Relaxed structures: SrRuP2O8

In SrRuP2O8, one P atom in 6 was replaced by Si, Ge or As. All runs used one cell of 36 atoms, in which the atoms and the lattice relaxed.

SrRuP2O8 (C2/m), spin-polarized, relaxed in PBEsol:
{"group": "C2/m", "cell": {"a": 7.969, "b": 5.227, "c": 7.362, "beta": 93.6}, "sites": [["O", "4i", 0.2003, 0.5, 0.1002], ["O", "4i", 0.2414, 0, 0.5448], ["O", "8j", 0.0191, 0.2556, 0.3013], ["P", "4i", 0.132, 0.5, 0.2873], ["Ru", "2c", 0, 0, 0.5], ["Sr", "2a", 0, 0, 0]]}

SrRuP2O8 (C2/m), spin-polarized, relaxed in HSE06:
{"group": "C2/m", "cell": {"a": 8.025, "b": 5.206, "c": 7.451, "beta": 93.5}, "sites": [["O", "4i", 0.2012, 0.5, 0.1041], ["O", "4i", 0.2369, 0, 0.5509], ["O", "8j", 0.0247, 0.2557, 0.3038], ["P", "4i", 0.1344, 0.5, 0.2879], ["Ru", "2c", 0, 0, 0.5], ["Sr", "2a", 0, 0, 0]]}

Si substituting for P in SrRuP2O8 (C2/m), 1 in 6, spin-polarized, relaxed in r2SCAN:
36
Lattice="-0.444 0 7.4085 7.9952 0 -0.0384 -3.9976 7.852 0.0192" pbc="T T T"
Sr 0.237 0 0.097
O 1.493 2.439 0.749
O 5.628 0 0.771
O -2.505 5.413 0.768
P 4.952 0 2.111
P 0.903 2.577 2.127
P 4.9 5.275 2.107
O 4.032 1.267 2.207
O 0.069 3.894 2.179
O 4.066 3.958 2.16
O 0.034 6.585 2.226
O -0.043 1.361 2.342
O 3.954 6.491 2.323
O 1.898 2.611 3.303
O -2.1 5.241 3.322
O 5.827 0 3.369
Ru 3.806 2.625 3.647
Ru -0.192 5.227 3.667
Ru 7.727 0 3.762
O 5.701 2.648 3.985
O 1.704 5.204 4.004
O 1.553 0 4.11
O 3.591 1.347 5.062
O -0.408 3.857 5.09
O 3.59 3.995 5.07
O -0.406 6.505 5.082
Si 2.683 0 5.281
O -0.572 1.337 5.275
P -1.395 2.661 5.281
P 2.602 5.191 5.262
O 3.426 6.515 5.256
O 5.934 2.826 6.577
O 1.936 5.026 6.597
O 2.189 0 6.785
Sr 3.459 2.528 7.332
Sr -0.539 5.324 7.351

Si substituting for P in SrRuP2O8 (C2/m), 1 in 6, spin-polarized, relaxed in PBEsol:
36
Lattice="-0.4079 0 7.3673 8.0131 0 0.0018 -4.0065 7.8449 -0.0009" pbc="T T T"
Sr 0.27 0 0.112
O 1.503 2.392 0.733
O -2.503 5.453 0.732
O 5.698 0 0.782
P 4.998 0 2.117
P 0.926 2.563 2.121
P 4.933 5.282 2.122
O 4.07 1.272 2.201
O 0.092 3.892 2.151
O 4.098 3.953 2.152
O 0.063 6.573 2.2
O -0.035 1.349 2.353
O 3.972 6.496 2.354
O 1.929 2.608 3.296
O -2.077 5.237 3.295
O 5.858 0 3.399
Ru 3.839 2.629 3.634
Ru -0.167 5.216 3.633
Ru 7.747 0 3.802
O 5.733 2.648 3.972
O 1.726 5.197 3.971
O 1.555 0 4.125
O 3.628 1.353 5.049
O -0.378 6.491 5.048
O -0.389 3.858 5.054
O 3.618 3.987 5.055
P -1.396 2.667 5.247
P 2.61 5.178 5.248
Si 2.72 0 5.271
O -0.572 1.33 5.263
O 3.435 6.515 5.264
O 5.942 2.851 6.584
O 1.935 4.994 6.583
O 2.25 0 6.793
Sr 3.487 2.513 7.3
Sr -0.52 5.332 7.299

Si substituting for P in SrRuP2O8 (C2/m), 1 in 6, spin-polarized, relaxed in HSE06:
36
Lattice="-0.4055 0 7.4614 8.0676 0 0.0072 -4.0338 7.8107 -0.0036" pbc="T T T"
Sr 0.267 0 0.108
O 5.715 0 0.823
O 1.526 2.41 0.766
O -2.507 5.401 0.762
P 0.954 2.556 2.147
P 5.053 0 2.163
O 0.145 3.882 2.21
O 4.179 3.929 2.214
P 4.988 5.255 2.151
O 4.128 1.264 2.264
O 0.094 6.547 2.26
O 0.023 1.349 2.388
O 4.057 6.461 2.391
O 1.997 2.595 3.283
O -2.037 5.216 3.279
O 5.93 0 3.407
Ru 3.865 2.601 3.687
Ru -0.169 5.21 3.683
Ru 7.808 0 3.861
O 5.723 2.636 4.079
O 1.689 5.175 4.075
O 1.537 0 4.223
O 3.621 1.342 5.085
O -0.434 3.839 5.082
O 3.6 3.972 5.086
O -0.413 6.469 5.081
Si 2.709 0 5.336
O -0.623 1.327 5.327
P -1.419 2.655 5.312
P 2.614 5.156 5.315
O 3.411 6.484 5.331
O 5.979 2.862 6.642
O 1.945 4.949 6.638
O 2.278 0 6.855
Sr 3.521 2.511 7.402
Sr -0.513 5.3 7.398

Ge substituting for P in SrRuP2O8 (C2/m), 1 in 6, spin-polarized, relaxed in r2SCAN:
36
Lattice="-0.4401 0 7.408 7.9942 0 -0.0343 -3.9971 7.9025 0.0172" pbc="T T T"
Sr 4.085 2.637 0.051
Sr 0.088 5.266 0.068
O 5.353 0 0.721
O 1.627 2.886 0.785
O -2.37 5.017 0.803
P 4.842 0 2.141
O 0.101 1.381 2.092
P 0.954 2.69 2.114
P 4.951 5.213 2.097
O 4.098 6.522 2.075
O 3.965 1.283 2.316
O -0.015 3.896 2.314
O 3.982 4.006 2.297
O -0.032 6.619 2.333
O 5.892 0 3.243
O 1.859 2.637 3.369
O -2.138 5.266 3.386
Ru -0.155 0 3.546
O 1.657 0 3.822
Ru 3.756 2.648 3.757
Ru -0.241 5.254 3.775
O 5.673 2.655 4.037
O 1.676 5.248 4.054
O -0.408 1.342 5.024
O 3.589 6.56 5.006
O 3.574 1.425 5.21
P -1.329 2.571 5.247
O -0.467 3.875 5.199
O 3.53 4.028 5.182
P 2.668 5.332 5.23
O -0.423 6.478 5.227
Ge 2.523 0 5.359
O 6.079 2.447 6.595
O 2.082 5.456 6.612
O 1.829 0 6.897
Sr 7.378 0 7.273

Ge substituting for P in SrRuP2O8 (C2/m), 1 in 6, spin-polarized, relaxed in PBEsol:
36
Lattice="-0.4039 0 7.3632 8.015 0 0.0062 -4.0075 7.8914 -0.0031" pbc="T T T"
Sr 4.122 2.627 0.083
Sr 0.114 5.264 0.08
O 5.345 0 0.705
O 1.672 2.915 0.779
O -2.335 4.977 0.776
P 4.865 0 2.145
O 0.134 1.374 2.063
P 0.991 2.695 2.109
P 4.998 5.197 2.112
O 4.141 6.517 2.066
O 3.988 1.289 2.33
O -0.001 3.894 2.31
O 4.007 3.997 2.313
O -0.019 6.602 2.327
O 5.948 0 3.228
O 1.882 2.634 3.38
O -2.125 5.257 3.377
Ru -0.125 0 3.499
O 1.688 0 3.779
Ru 3.779 2.648 3.767
Ru -0.228 5.244 3.764
O 5.697 2.65 4.042
O 1.689 5.241 4.039
O -0.375 1.333 4.961
O 3.633 6.559 4.964
O 3.597 1.427 5.219
P -1.317 2.555 5.209
O -0.459 3.871 5.188
O 3.548 4.02 5.191
P 2.69 5.337 5.212
O -0.411 6.464 5.216
Ge 2.526 0 5.348
O 6.126 2.385 6.607
O 2.118 5.507 6.604
O 1.799 0 6.879
Sr 7.395 0 7.251

Ge substituting for P in SrRuP2O8 (C2/m), 1 in 6, spin-polarized, relaxed in HSE06:
36
Lattice="-0.4028 0 7.4565 8.0658 0 0.01 -4.0329 7.8648 -0.005" pbc="T T T"
Sr 4.135 2.633 0.08
Sr 0.102 5.232 0.075
O 5.378 0 0.75
O 1.685 2.914 0.815
O -2.348 4.951 0.81
O 0.184 1.373 2.1
P 1.013 2.685 2.136
P 5.046 5.18 2.141
O 4.217 6.492 2.105
P 4.922 0 2.184
O 4.051 1.28 2.39
O 0.047 3.881 2.367
O 4.08 3.983 2.372
O 0.018 6.585 2.385
O 6.014 0 3.234
O 1.947 2.625 3.37
O -2.086 5.24 3.365
Ru -0.125 0 3.554
Ru 3.806 2.626 3.814
Ru -0.227 5.238 3.809
O 1.662 0 3.887
O 5.691 2.643 4.14
O 1.659 5.222 4.135
O -0.432 1.335 5.028
O 3.601 6.529 5.033
O -0.506 3.866 5.218
O 3.527 3.998 5.223
O -0.436 6.444 5.246
O 3.597 1.42 5.251
P -1.346 2.551 5.273
P 2.687 5.314 5.278
Ge 2.534 0 5.405
O 6.149 2.419 6.667
O 2.117 5.446 6.662
O 1.835 0 6.933
Sr 7.478 0 7.363

As substituting for P in SrRuP2O8 (C2/m), 1 in 6, spin-polarized, relaxed in r2SCAN:
36
Lattice="-0.4533 0 7.3945 8.0023 0 -0.0485 -4.0011 7.9045 0.0242" pbc="T T T"
Sr 4.123 2.714 0.057
Sr 0.121 5.19 0.081
O 5.376 0 0.696
O 1.629 2.87 0.79
O -2.372 5.035 0.814
P 4.842 0 2.108
O 0.106 1.365 2.091
P 0.953 2.68 2.122
P 4.954 5.225 2.098
O 4.107 6.54 2.067
O 3.979 1.288 2.269
O -0.024 3.885 2.3
O 3.978 4.019 2.276
O -0.022 6.616 2.293
O 5.887 0 3.233
O 1.846 2.639 3.38
O -2.155 5.265 3.404
Ru -0.187 0 3.548
Ru 3.755 2.66 3.729
O 1.698 0 3.829
Ru -0.246 5.245 3.753
O 5.674 2.638 4.017
O 1.673 5.266 4.041
O -0.416 1.343 5.024
O 3.585 6.562 5
O 3.542 1.385 5.241
P -1.34 2.576 5.241
O -0.487 3.883 5.206
O 3.515 4.022 5.181
P 2.661 5.328 5.217
As 2.539 0 5.307
O -0.459 6.519 5.266
O 6.078 2.444 6.577
O 2.077 5.461 6.602
O 1.79 0 6.771
Sr 7.308 0 7.241

As substituting for P in SrRuP2O8 (C2/m), 1 in 6, spin-polarized, relaxed in PBEsol:
36
Lattice="-0.4124 0 7.3456 8.0188 0 -0.0029 -4.0094 7.8941 0.0014" pbc="T T T"
Sr 4.154 2.708 0.09
Sr 0.145 5.186 0.091
O 5.365 0 0.685
O 1.67 2.903 0.777
O -2.339 4.991 0.779
P 4.867 0 2.119
O 0.138 1.363 2.059
P 0.989 2.685 2.111
P 4.999 5.209 2.11
O 4.147 6.532 2.058
O 3.998 1.294 2.29
O -0.006 3.886 2.298
O 4.003 4.008 2.297
O -0.011 6.6 2.291
O 5.936 0 3.226
O 1.875 2.635 3.383
O -2.134 5.259 3.385
Ru -0.154 0 3.503
Ru 3.778 2.655 3.739
Ru -0.231 5.239 3.74
O 1.726 0 3.781
O 5.696 2.635 4.027
O 1.686 5.259 4.028
O -0.381 1.334 4.967
O 3.628 6.56 4.965
O 3.567 1.392 5.24
P -1.322 2.562 5.202
O -0.471 3.881 5.184
O 3.538 4.013 5.183
P 2.687 5.332 5.2
O -0.443 6.502 5.242
As 2.541 0 5.292
O 6.125 2.397 6.595
O 2.115 5.497 6.597
O 1.779 0 6.76
Sr 7.332 0 7.224

As substituting for P in SrRuP2O8 (C2/m), 1 in 6, spin-polarized, relaxed in HSE06:
36
Lattice="-0.4123 0 7.4392 8.0712 0 -0.0001 -4.0356 7.8639 0.0001" pbc="T T T"
Sr 4.169 2.699 0.086
Sr 0.134 5.165 0.086
O 5.419 0 0.73
O 1.68 2.87 0.813
O -2.355 4.994 0.814
O 0.173 1.356 2.116
P 1.012 2.673 2.144
P 5.048 5.191 2.144
O 4.209 6.508 2.116
P 4.923 0 2.152
O 4.071 1.286 2.337
O 0.04 3.875 2.334
O 4.076 3.989 2.334
O 0.036 6.578 2.337
O 6.011 0 3.23
O 1.924 2.63 3.383
O -2.111 5.233 3.383
Ru -0.158 0 3.557
Ru 3.807 2.649 3.784
Ru -0.229 5.215 3.784
O 1.702 0 3.894
O 5.7 2.623 4.123
O 1.664 5.241 4.123
O -0.43 1.331 5.019
O 3.606 6.533 5.019
O -0.51 3.865 5.225
O 3.526 3.999 5.225
O 3.548 1.383 5.289
P -1.35 2.555 5.264
P 2.685 5.309 5.264
O -0.487 6.481 5.289
As 2.556 0 5.352
O 6.161 2.404 6.653
O 2.125 5.46 6.653
O 1.79 0 6.799
Sr 7.403 0 7.332
